Relaxed crystal structures

Sc5Co2Ir (I4/mcm), relaxed in r2SCAN:
{"group": "I4/mcm", "cell": {"a": 6.577, "c": 13.615}, "sites": [["Sc", "4c", 0, 0, 0], ["Sc", "16l", 0.1785, 0.6785, 0.144], ["Co", "8h", 0.3846, 0.8846, 0], ["Ir", "4a", 0, 0, 0.25]]}

CoIr2Te6 (C2/m), relaxed in r2SCAN:
{"group": "C2/m", "cell": {"a": 19.839, "b": 3.99, "c": 5.371, "beta": 90.3}, "sites": [["Co", "2a", 0, 0, 0], ["Ir", "4i", 0.3416, 0, 0.5115], ["Te", "4i", 0.1173, 0, 0.2055], ["Te", "4i", 0.2177, 0, 0.738], ["Te", "4i", 0.4574, 0, 0.2779]]}

CoIr2Te6 (C2/m), relaxed in r2SCAN:
{"group": "C2/m", "cell": {"a": 20.173, "b": 3.905, "c": 5.613, "beta": 89.58}, "sites": [["Co", "2a", 0, 0, 0], ["Ir", "4i", 0.3357, 0, -0.0047], ["Te", "4i", 0.1066, 0, 0.2479], ["Te", "4i", 0.4487, 0, 0.2322], ["Te", "4i", 0.7776, 0, 0.2435]]}

Sc12MgCo5 (Immm), relaxed in r2SCAN:
{"group": "Immm", "cell": {"a": 8.739, "b": 8.708, "c": 9.345}, "sites": [["Sc", "8l", 0, 0.3035, 0.188], ["Sc", "8m", 0.1973, 0, 0.2822], ["Sc", "8n", 0.3168, 0.2198, 0], ["Mg", "2a", 0, 0, 0], ["Co", "2c", 0.5, 0.5, 0], ["Co", "4f", 0.1299, 0.5, 0], ["Co", "4j", 0.5, 0, 0.1162]]}

Sc4CoRu3 (I4/mmm), relaxed in r2SCAN:
{"group": "I4/mmm", "cell": {"a": 4.498, "c": 12.792}, "sites": [["Sc", "8g", 0, 0.5, 0.126], ["Co", "2a", 0, 0, 0], ["Ru", "2b", 0, 0, 0.5], ["Ru", "4e", 0, 0, 0.249]]}

Sc2Mg4Co (I4/mmm), relaxed in r2SCAN:
{"group": "I4/mmm", "cell": {"a": 3.234, "c": 27.822}, "sites": [["Sc", "4e", 0, 0, 0.4462], ["Mg", "4e", 0, 0, 0.1371], ["Mg", "4e", 0, 0, 0.2877], ["Co", "2a", 0, 0, 0]]}
